Relaxed surfaces of NaBi2Nb4Ta10W7 (P4/mmm)

Miller indices refer to the conventional cell with roughly a = 3.3 Å, c = 40.6 Å. A slab's termination, or an adsorbate's site, needn't be the most stable one. Unless it was free, the lattice is the bulk crystal's, which may come from another functional.

A (001) slab (4 Bi, 2 Na, 8 Nb, 20 Ta and 14 W atoms), relaxed in r2SCAN:
48
Lattice="4.6599 0 0 0 4.6599 0 0 0 55.5286" pbc="T T F"
Na 0 0 7.74
Bi 2.33 0 9.971
Bi 0 2.33 9.971
Nb 0 0 11.885
Nb 2.33 2.33 11.894
Nb 2.33 0 13.403
Nb 0 2.33 13.403
Ta 0 0 15.066
Ta 2.33 2.33 15.064
W 2.33 0 16.631
W 0 2.33 16.631
Ta 0 0 18.214
Ta 2.33 2.33 18.214
W 2.33 0 19.813
W 0 2.33 19.813
Ta 0 0 21.344
Ta 2.33 2.33 21.345
Ta 2.33 0 23.053
Ta 0 2.33 23.053
W 0 0 24.589
W 2.33 2.33 24.589
Ta 2.33 0 26.188
Ta 0 2.33 26.188
W 0 0 27.765
W 2.33 2.33 27.764
Ta 2.33 0 29.341
Ta 0 2.33 29.341
W 0 0 30.94
W 2.33 2.33 30.94
Ta 2.33 0 32.475
Ta 0 2.33 32.475
Ta 0 0 34.184
Ta 2.33 2.33 34.185
W 2.33 0 35.716
W 0 2.33 35.716
Ta 0 0 37.315
Ta 2.33 2.33 37.314
W 2.33 0 38.898
W 0 2.33 38.898
Ta 0 0 40.465
Ta 2.33 2.33 40.463
Nb 2.33 0 42.126
Nb 0 2.33 42.126
Nb 0 0 43.635
Nb 2.33 2.33 43.643
Bi 2.33 0 45.558
Bi 0 2.33 45.558
Na 2.33 2.33 47.788

A (110) slab (10 Bi, 5 Na, 20 Nb, 50 Ta and 35 W atoms), relaxed in r2SCAN:
120
Lattice="4.6599 0 0 0 40.6286 0 0 0 24.2199" pbc="T T F"
Bi 2.33 3.28 6.303
Bi 2.33 37.348 6.303
Na 0 0 6.378
Nb 0 4.648 7.299
Nb 2.33 6.13 7.326
Nb 2.33 34.499 7.326
Nb 0 35.981 7.299
Ta 0 7.69 7.591
W 2.33 9.227 7.614
Ta 0 10.753 7.642
W 2.33 12.331 7.62
Ta 0 13.846 7.598
Ta 2.33 15.619 7.595
W 0 17.134 7.613
Ta 2.33 18.743 7.629
W 0 20.314 7.614
Ta 2.33 21.886 7.629
W 0 23.495 7.613
Ta 2.33 25.01 7.595
Ta 0 26.782 7.598
W 2.33 28.298 7.62
Ta 0 29.876 7.642
W 2.33 31.401 7.614
Ta 0 32.938 7.591
Na 2.33 0 9.374
Bi 0 2.498 9.377
Bi 0 38.131 9.377
Nb 2.33 4.299 9.512
Nb 2.33 36.33 9.512
Nb 0 5.842 9.743
Nb 0 34.786 9.743
Ta 2.33 7.522 9.823
W 0 12.322 9.836
Ta 2.33 13.869 9.832
Ta 0 15.573 9.826
W 2.33 17.123 9.821
Ta 0 18.729 9.839
W 2.33 20.314 9.832
Ta 0 21.9 9.839
W 2.33 23.506 9.821
Ta 0 25.056 9.826
Ta 2.33 26.759 9.832
W 0 28.306 9.836
Ta 2.33 33.107 9.823
W 0 9.104 9.852
Ta 2.33 10.71 9.866
Ta 2.33 29.919 9.866
W 0 31.525 9.852
Na 0 0 12.11
Bi 2.33 2.486 12.11
Nb 0 4.193 12.11
Nb 2.33 5.72 12.11
Ta 0 7.437 12.11
W 2.33 9.049 12.11
Ta 0 10.678 12.11
W 2.33 12.314 12.11
Ta 0 13.862 12.11
Ta 2.33 15.573 12.11
W 0 17.116 12.11
Ta 2.33 18.729 12.11
W 0 20.314 12.11
Ta 2.33 21.9 12.11
W 0 23.512 12.11
Ta 2.33 25.056 12.11
Ta 0 26.766 12.11
W 2.33 28.315 12.11
Ta 0 29.95 12.11
W 2.33 31.58 12.11
Ta 0 33.192 12.11
Nb 2.33 34.909 12.11
Nb 0 36.436 12.11
Bi 2.33 38.143 12.11
Ta 2.33 7.522 14.397
W 0 9.104 14.368
Ta 2.33 10.71 14.354
W 0 12.322 14.384
Ta 2.33 13.869 14.388
Ta 0 15.573 14.394
W 2.33 17.123 14.399
Ta 0 18.729 14.381
W 2.33 20.314 14.387
Ta 0 21.9 14.381
W 2.33 23.506 14.399
Ta 0 25.056 14.394
Ta 2.33 26.759 14.388
W 0 28.306 14.384
Ta 2.33 29.919 14.354
W 0 31.525 14.368
Ta 2.33 33.107 14.397
Nb 0 5.842 14.477
Nb 0 34.786 14.477
Nb 2.33 4.299 14.708
Nb 2.33 36.33 14.708
Na 2.33 0 14.846
Bi 0 2.498 14.843
Bi 0 38.131 14.843
Ta 0 7.69 16.629
W 2.33 9.227 16.606
Ta 0 10.753 16.578
W 2.33 12.331 16.6
Ta 0 13.846 16.622
Ta 2.33 15.619 16.625
W 0 17.134 16.607
Ta 2.33 18.743 16.591
W 0 20.314 16.606
Ta 2.33 21.886 16.591
W 0 23.495 16.607
Ta 2.33 25.01 16.625
Ta 0 26.782 16.622
W 2.33 28.298 16.6
Ta 0 29.876 16.578
W 2.33 31.401 16.606
Ta 0 32.938 16.629
Nb 0 4.648 16.921
Nb 2.33 6.13 16.894
Nb 2.33 34.499 16.894
Nb 0 35.981 16.921
Na 0 0 17.842
Bi 2.33 3.28 17.917
Bi 2.33 37.348 17.917

A (111) slab (10 Bi, 5 Na, 20 Nb, 50 Ta and 35 W atoms), relaxed in r2SCAN with the first 43 atoms held:
120
Lattice="4.6599 0 0 2.33 40.6954 0 0 0 26.3873" pbc="T T F"
Ta 4.66 26.419 11.163
W 2.33 27.948 11.251
Ta 4.66 29.543 11.342
W 2.33 31.124 11.433
Ta 4.66 32.685 11.522
Nb 2.33 34.341 11.617
Nb 4.66 35.849 11.704
Bi 2.33 37.794 11.815
Na 4.66 40.295 11.959
Bi 4.66 2.101 12.102
Nb 2.33 4.046 12.214
Nb 4.66 5.554 12.3
Ta 2.33 7.21 12.395
W 4.66 8.771 12.485
Ta 2.33 10.352 12.575
W 4.66 11.947 12.667
Ta 2.33 13.476 12.755
Ta 4.66 15.181 12.852
W 2.33 16.71 12.94
Ta 4.66 18.307 13.032
W 2.33 19.881 13.122
Ta 4.66 21.454 13.212
W 2.33 23.051 13.304
Ta 4.66 24.581 13.391
Ta 2.33 26.286 13.489
W 4.66 27.814 13.577
Ta 2.33 29.41 13.668
W 4.66 30.991 13.759
Ta 2.33 32.551 13.849
Nb 4.66 34.208 13.944
Nb 2.33 35.716 14.03
Bi 4.66 37.66 14.142
Na 2.33 40.162 14.285
Bi 2.33 1.968 14.428
Nb 4.66 3.913 14.54
Nb 2.33 5.42 14.626
Ta 4.66 7.077 14.721
W 2.33 8.637 14.811
Ta 4.66 10.218 14.902
W 2.33 11.814 14.993
Ta 4.66 13.343 15.081
Ta 2.33 15.048 15.179
W 4.66 16.577 15.266
Bi 4.66 3.509 6.304
Nb 2.329 4.686 7.413
Nb 4.66 6.182 7.552
Ta 2.33 7.701 7.87
W 4.66 9.222 7.978
Ta 2.33 10.728 8.08
W 4.66 12.287 8.157
Ta 2.33 13.785 8.217
Ta 4.66 15.508 8.322
W 2.33 17.009 8.433
Ta 4.66 18.6 8.54
Bi 4.659 37.212 8.493
W 2.33 20.153 8.616
Na 2.329 39.427 8.574
Ta 4.66 21.71 8.718
W 2.33 23.305 8.791
Ta 4.66 24.805 8.841
Ta 2.33 26.56 8.936
W 4.66 28.068 9.025
Ta 2.33 29.649 9.13
W 4.66 31.189 9.203
Nb 4.659 34.323 9.218
Ta 2.33 32.736 9.305
Bi 2.329 2.461 9.42
Nb 2.329 35.849 9.426
Nb 4.659 4.233 9.648
Nb 2.33 5.742 9.93
Ta 4.66 7.396 10.111
W 2.33 8.966 10.21
Ta 4.66 10.537 10.321
W 2.33 12.128 10.384
Ta 4.66 13.652 10.475
Ta 2.33 15.327 10.571
W 4.66 16.861 10.649
Ta 2.33 18.452 10.76
W 4.66 20.022 10.842
Ta 2.33 21.595 10.938
W 4.66 23.191 11.008
Ta 2.33 24.729 11.095
Ta 2.33 18.17 15.314
W 4.66 19.741 15.406
Ta 2.33 21.311 15.484
W 4.66 22.902 15.595
Ta 2.33 24.434 15.673
Ta 4.66 26.11 15.768
W 2.33 27.633 15.859
Ta 4.66 29.223 15.921
W 2.33 30.796 16.034
Ta 4.66 32.356 16.136
Nb 2.33 34.01 16.313
Nb 4.66 35.516 16.63
Nb 2.33 3.915 16.823
Bi 2.331 37.326 16.796
Ta 2.33 7.026 16.94
Nb 4.66 5.439 17.029
W 4.66 8.573 17.042
Ta 2.33 10.111 17.115
W 4.66 11.694 17.218
Na 2.33 0.349 17.333
Ta 2.33 13.199 17.313
Ta 4.66 14.957 17.418
W 2.33 16.467 17.475
Ta 4.66 18.06 17.541
W 2.33 19.616 17.634
Ta 4.66 21.168 17.707
Bi 4.66 2.549 17.777
W 2.33 22.756 17.813
Ta 4.66 24.256 17.924
Ta 2.33 25.975 18.029
W 4.66 27.473 18.089
Ta 2.33 29.031 18.163
W 4.661 30.532 18.27
Ta 2.33 32.055 18.379
Nb 4.66 33.563 18.709
Nb 2.331 35.038 18.805
Bi 4.661 36.186 20.036
Na 2.331 38.233 20.023

A (112) slab (10 Bi, 5 Na, 20 Nb, 50 Ta and 35 W atoms), relaxed in r2SCAN with the first 50 atoms held:
120
Lattice="4.6599 0 0 0 40.895 0 0 0 28.2178" pbc="T T F"
W 0 19.651 11.794
Na 2.33 40.099 11.794
Ta 2.33 21.217 11.974
Bi 0 1.693 12.08
W 0 22.806 12.156
Nb 2.33 3.628 12.302
Ta 2.33 24.328 12.33
Nb 0 5.128 12.474
Ta 0 26.024 12.525
Ta 2.33 6.777 12.663
W 2.33 27.546 12.7
W 0 8.33 12.841
Ta 0 29.134 12.882
Ta 2.33 9.903 13.021
W 2.33 30.707 13.062
W 0 11.491 13.203
Ta 0 32.26 13.24
Ta 2.33 13.012 13.378
Nb 2.33 33.908 13.429
Ta 0 14.709 13.572
Nb 0 35.409 13.601
W 2.33 16.23 13.747
Bi 2.33 37.344 13.823
Ta 0 17.82 13.929
W 2.33 19.386 14.109
Na 0 39.833 14.109
Ta 0 20.951 14.288
Bi 2.33 1.427 14.394
W 2.33 22.541 14.471
Nb 0 3.362 14.616
Ta 0 24.062 14.645
Nb 2.33 4.863 14.788
Ta 2.33 25.759 14.84
Ta 0 6.511 14.978
W 0 27.28 15.014
W 2.33 8.064 15.156
Ta 2.33 28.868 15.196
Ta 0 9.637 15.336
W 0 30.441 15.377
W 2.33 11.225 15.518
Ta 2.33 31.994 15.555
Ta 0 12.747 15.693
Nb 0 33.643 15.744
Ta 2.33 14.443 15.887
Nb 2.33 35.143 15.916
W 0 15.965 16.062
Bi 0 37.078 16.138
Ta 2.33 17.554 16.244
W 0 19.12 16.424
Na 2.33 39.568 16.424
Bi 0 3.611 6.18
Nb 2.33 4.585 7.519
Na 0 0.943 7.763
Nb 0 6.068 7.753
Ta 2.33 7.552 8.161
W 0 9.061 8.363
Ta 2.33 10.548 8.552
W 0 12.096 8.717
Ta 2.33 13.585 8.864
Ta 0 15.286 9.062
W 2.33 16.778 9.255
Ta 0 18.356 9.436
Bi 2.33 2.253 9.467
W 2.33 19.901 9.591
Nb 0 4.011 9.719
Ta 0 21.46 9.777
W 2.33 23.05 9.947
Nb 2.33 5.475 10.106
Ta 0 24.549 10.102
Ta 2.33 26.3 10.305
Ta 0 7.108 10.39
W 0 27.796 10.485
W 2.33 8.662 10.58
Bi 0 37.048 10.588
Ta 2.33 29.371 10.68
Ta 0 10.222 10.784
W 0 30.906 10.841
W 2.33 11.805 10.936
Ta 2.33 32.448 11.035
Nb 0 34.058 11.042
Ta 0 13.319 11.114
Ta 2.33 14.985 11.303
Nb 2.33 35.579 11.332
W 0 16.51 11.463
Ta 2.33 18.092 11.659
Ta 2.33 20.679 16.559
W 0 22.261 16.755
Nb 2.33 3.192 16.885
Ta 2.33 23.786 16.914
Ta 0 25.452 17.104
Nb 0 4.713 17.176
Ta 2.33 6.323 17.182
W 2.33 26.966 17.282
W 0 7.865 17.377
Ta 0 28.549 17.434
Ta 2.33 9.4 17.538
Bi 0 1.723 17.63
W 2.33 30.109 17.638
W 0 10.975 17.732
Ta 0 31.663 17.828
Ta 2.33 12.471 17.913
Ta 0 14.222 18.116
Nb 2.33 33.296 18.112
W 2.33 15.721 18.271
Ta 0 17.311 18.441
Nb 0 34.76 18.499
W 2.33 18.87 18.627
Ta 0 20.415 18.782
Bi 2.33 36.518 18.75
W 2.33 21.993 18.962
Ta 0 23.485 19.156
Ta 2.33 25.186 19.354
W 0 26.675 19.501
Ta 2.33 28.223 19.666
W 0 29.71 19.854
Ta 2.33 31.219 20.057
Nb 0 32.703 20.464
Na 0 37.828 20.454
Nb 2.33 34.186 20.699
Bi 0 35.16 22.038

A (113) slab (10 Bi, 5 Na, 20 Nb, 50 Ta and 35 W atoms), relaxed in r2SCAN with the first 69 atoms held:
120
Lattice="4.6599 0 0 2.33 41.2255 0 0 0 30.124" pbc="T T F"
W 4.66 27.457 11.817
Bi 4.66 1.284 12.042
Ta 2.33 14.591 11.968
Ta 2.33 29.032 12.088
W 4.66 16.1 12.227
Nb 2.33 3.204 12.373
W 4.66 30.592 12.356
Ta 2.33 17.677 12.499
Nb 4.66 4.692 12.629
Ta 2.33 32.133 12.621
W 4.66 19.23 12.766
Ta 2.33 6.328 12.91
Nb 4.66 33.768 12.903
Ta 2.33 20.783 13.033
W 4.66 7.868 13.175
Nb 2.33 35.256 13.159
W 4.66 22.36 13.304
Ta 2.33 9.428 13.444
Bi 4.66 37.176 13.489
Ta 2.33 23.869 13.564
W 4.66 11.003 13.715
Ta 4.66 25.552 13.853
Na 2.33 39.645 13.914
Ta 2.33 12.513 13.974
W 2.33 27.062 14.113
Bi 2.33 0.889 14.339
Ta 4.66 14.196 14.264
Ta 4.66 28.637 14.384
W 2.33 15.705 14.524
Nb 4.66 2.809 14.669
W 2.33 30.197 14.653
Ta 4.66 17.282 14.795
Nb 2.33 4.297 14.925
Ta 4.66 31.738 14.918
W 2.33 18.835 15.062
Ta 4.66 5.933 15.206
Nb 2.33 33.373 15.199
Ta 4.66 20.388 15.329
W 2.33 7.473 15.471
Nb 4.66 34.861 15.455
W 2.33 21.965 15.6
Ta 4.66 9.033 15.74
Bi 2.33 36.781 15.785
Ta 4.66 23.474 15.86
W 2.33 10.608 16.011
Ta 2.33 25.157 16.15
Na 4.66 39.25 16.21
Ta 4.66 12.118 16.271
W 4.66 26.667 16.409
Bi 4.66 0.494 16.635
Ta 2.33 13.801 16.56
Ta 2.33 28.242 16.68
W 4.66 15.31 16.82
W 4.66 29.802 16.949
Nb 2.33 2.414 16.965
Ta 2.33 16.887 17.091
Nb 4.66 3.902 17.221
Ta 2.33 31.342 17.214
W 4.66 18.44 17.358
Ta 2.33 5.537 17.503
Nb 4.66 32.978 17.495
Ta 2.33 19.993 17.625
W 4.66 7.078 17.768
Nb 2.33 34.466 17.751
W 4.66 21.57 17.897
Ta 2.33 8.638 18.036
Bi 4.66 36.386 18.082
Ta 2.33 23.079 18.156
W 4.66 10.213 18.307
Bi 4.66 3.651 6.156
Na 4.66 0.939 7.542
Nb 2.33 4.431 7.63
Nb 4.66 5.903 7.978
Ta 2.33 7.35 8.459
W 4.66 8.847 8.744
Ta 2.33 10.318 9.012
W 4.66 11.847 9.259
Bi 2.33 1.993 9.408
Ta 2.33 13.325 9.473
Nb 4.66 3.731 9.832
Ta 4.66 15.018 9.767
W 2.33 16.503 10.036
Nb 2.33 5.17 10.282
Ta 4.66 18.073 10.322
W 2.33 19.611 10.571
Ta 4.66 6.785 10.659
W 2.33 8.322 10.939
Ta 4.66 21.154 10.855
W 2.33 22.736 11.109
Ta 4.66 9.87 11.226
Na 4.66 40.354 11.201
Ta 4.66 24.223 11.345
W 2.33 11.44 11.464
Ta 2.33 25.967 11.633
Ta 4.66 12.941 11.72
Ta 4.66 24.728 18.404
Ta 2.33 11.703 18.493
W 2.33 26.229 18.661
Ta 4.66 13.447 18.779
Ta 4.66 27.8 18.899
W 2.33 14.933 19.015
Na 2.33 38.453 19.085
W 2.33 29.347 19.184
Ta 4.66 16.516 19.268
Ta 4.66 30.889 19.46
W 2.33 18.06 19.553
Ta 4.66 19.597 19.802
Nb 2.33 32.51 19.833
W 2.33 21.167 20.088
Nb 4.66 33.968 20.262
Ta 4.66 22.651 20.358
Ta 2.33 24.345 20.652
Bi 2.33 35.644 20.77
W 4.66 25.823 20.863
Ta 2.33 27.353 21.112
W 4.66 28.831 21.378
Ta 2.33 30.321 21.659
Nb 4.66 31.785 22.138
Nb 2.33 33.242 22.474
Bi 4.66 34.264 23.724

A (102) slab (8 Bi, 4 Na, 16 Nb, 40 Ta and 28 W atoms), relaxed in r2SCAN with the first 34 atoms held:
96
Lattice="3.2951 0 0 0 41.1596 0 0 0 27.8686" pbc="T T F"
Ta 0 10.103 11.714
Ta 1.648 21.344 11.868
Bi 1.648 1.682 12.017
Ta 0 32.58 12.022
Ta 0 13.192 12.215
Ta 1.648 24.435 12.37
Nb 0 35.709 12.529
Nb 1.648 5.095 12.571
W 0 16.39 12.734
W 1.648 27.633 12.888
W 1.648 8.276 13.087
W 0 19.525 13.242
Na 0 40.104 13.242
W 1.648 30.773 13.398
W 1.648 11.417 13.596
W 0 22.66 13.751
Nb 1.648 33.954 13.914
Nb 0 3.341 13.955
Ta 1.648 14.614 14.115
Ta 0 25.857 14.269
Ta 0 6.47 14.463
Bi 1.648 37.368 14.467
Ta 1.648 17.705 14.616
Ta 0 28.946 14.77
Ta 0 9.575 14.966
Ta 1.648 20.817 15.121
Bi 1.648 1.154 15.27
Ta 0 32.052 15.274
Ta 0 12.665 15.467
Ta 1.648 23.908 15.622
Nb 1.648 4.568 15.823
Nb 0 35.181 15.782
W 0 15.862 15.986
W 1.648 27.105 16.141
Na 0 37.175 6.04
Bi 1.648 34.398 6.486
Nb 0 5.178 7.233
Ta 1.648 15.701 7.834
Ta 0 7.662 8.038
Ta 0 26.958 8.007
Bi 1.648 2.827 8.113
Ta 1.648 18.678 8.35
Ta 0 30.007 8.535
Ta 0 10.594 8.706
Ta 0 32.978 8.651
Ta 1.648 21.85 8.866
Nb 0 35.62 8.885
Ta 0 13.758 8.983
Ta 1.648 25.007 9.128
Nb 1.648 5.702 9.288
W 0 16.889 9.535
W 1.648 28.146 9.692
W 1.648 8.82 9.87
W 0 20.034 10.001
W 1.648 31.288 10.167
W 1.648 11.959 10.317
Nb 0 3.786 10.527
W 0 23.194 10.465
Nb 1.648 34.391 10.624
Bi 1.648 37.525 10.58
Ta 1.648 15.124 10.889
Ta 0 26.367 11.042
Ta 0 6.993 11.24
Ta 1.648 18.239 11.419
Ta 0 29.47 11.58
W 1.648 7.704 16.281
W 0 18.961 16.44
W 1.648 30.189 16.594
Na 0 39.515 16.595
W 1.648 10.918 16.852
W 0 22.167 17.003
Nb 1.648 33.445 17.223
Nb 0 2.699 17.425
Ta 1.648 14.024 17.398
Ta 0 25.248 17.54
Ta 0 5.951 17.722
Ta 1.648 17.18 17.868
Ta 0 9.056 18.011
Ta 0 28.387 18.003
Ta 1.648 20.31 18.17
Bi 1.648 36.554 18.226
Ta 0 31.469 18.371
Ta 0 12.011 18.796
W 0 15.296 18.928
Nb 1.648 4.115 18.992
Ta 1.648 23.253 18.961
W 1.648 26.488 19.077
Nb 0 34.231 19.374
Bi 1.648 1.129 19.454
W 1.648 7.513 19.468
W 0 18.799 19.606
W 1.648 29.897 19.741
Na 0 39.376 19.786
W 1.648 10.03 19.869
W 0 21.315 20.045
Nb 1.648 32.346 20.499

A (102) slab (8 Bi, 4 Na, 16 Nb, 40 Ta and 28 W atoms), relaxed in r2SCAN with the first 35 atoms held:
96
Lattice="3.2951 0 0 0 41.1596 0 0 0 27.7548" pbc="T T F"
Ta 1.648 14.614 11.575
Ta 0 25.857 11.73
Ta 0 6.47 11.923
Bi 1.648 37.368 11.928
Ta 1.648 17.705 12.076
Ta 0 28.946 12.231
Ta 0 9.575 12.427
Ta 1.648 20.817 12.581
Bi 1.648 1.154 12.73
Ta 0 32.052 12.735
Ta 0 12.665 12.928
Ta 1.648 23.908 13.083
Nb 0 35.181 13.242
Nb 1.648 4.568 13.284
W 0 15.862 13.447
W 1.648 27.105 13.601
W 1.648 7.749 13.8
W 0 18.997 13.955
Na 0 39.577 13.955
W 1.648 30.246 14.111
W 1.648 10.889 14.309
W 0 22.132 14.464
Nb 1.648 33.426 14.627
Nb 0 2.813 14.668
Ta 1.648 14.087 14.828
Ta 0 25.33 14.982
Ta 0 5.942 15.176
Bi 1.648 36.84 15.18
Ta 1.648 17.178 15.329
Ta 0 28.419 15.483
Ta 0 9.048 15.679
Ta 1.648 20.289 15.834
Bi 1.648 0.627 15.983
Ta 0 31.525 15.987
Ta 0 12.137 16.181
Na 0 40.456 7.302
W 0 20.324 7.696
Bi 1.648 37.56 7.752
W 1.648 31.428 7.932
Nb 0 4.518 8.005
W 1.648 11.95 8.121
W 0 22.857 8.099
Nb 1.648 34.541 8.177
Ta 1.648 15.157 8.532
Ta 0 26.409 8.716
Bi 1.648 2.121 8.834
Ta 0 7.116 8.782
Ta 1.648 18.333 8.808
Ta 0 29.596 9.009
Ta 0 10.134 9.197
Ta 1.648 21.319 9.543
Ta 0 32.667 9.566
Ta 0 13.199 9.739
Nb 0 35.919 9.742
Ta 1.648 24.426 9.803
Nb 1.648 5.13 10.002
W 0 16.434 10.125
W 1.648 27.675 10.31
W 1.648 8.289 10.536
Na 0 39.934 10.481
W 0 19.488 10.727
W 1.648 30.811 10.88
W 1.648 11.412 11.083
Nb 0 3.227 11.235
W 0 22.7 11.265
Nb 1.648 34.069 11.379
Ta 1.648 23.381 16.296
Nb 1.648 3.934 16.523
Nb 0 34.737 16.633
W 0 15.34 16.679
W 1.648 26.591 16.826
W 1.648 7.196 17.025
W 0 18.463 17.237
W 1.648 29.699 17.381
W 1.648 10.328 17.607
W 0 21.609 17.73
Nb 1.648 32.85 17.907
Ta 1.648 13.552 18.016
Ta 0 24.808 18.143
Nb 0 2.109 18.162
Ta 0 5.365 18.337
Ta 1.648 16.602 18.57
Na 0 39.369 18.607
Ta 0 27.853 18.725
Ta 1.648 19.782 18.846
Ta 0 8.428 18.903
Bi 1.648 35.857 19.024
Ta 0 30.867 19.13
Ta 0 11.6 19.209
Ta 1.648 22.922 19.379
W 0 14.805 19.646
Nb 1.648 3.497 19.725
W 1.648 26.012 19.795
Nb 0 33.492 19.888
W 1.648 6.608 19.971
Bi 1.648 0.615 20.281
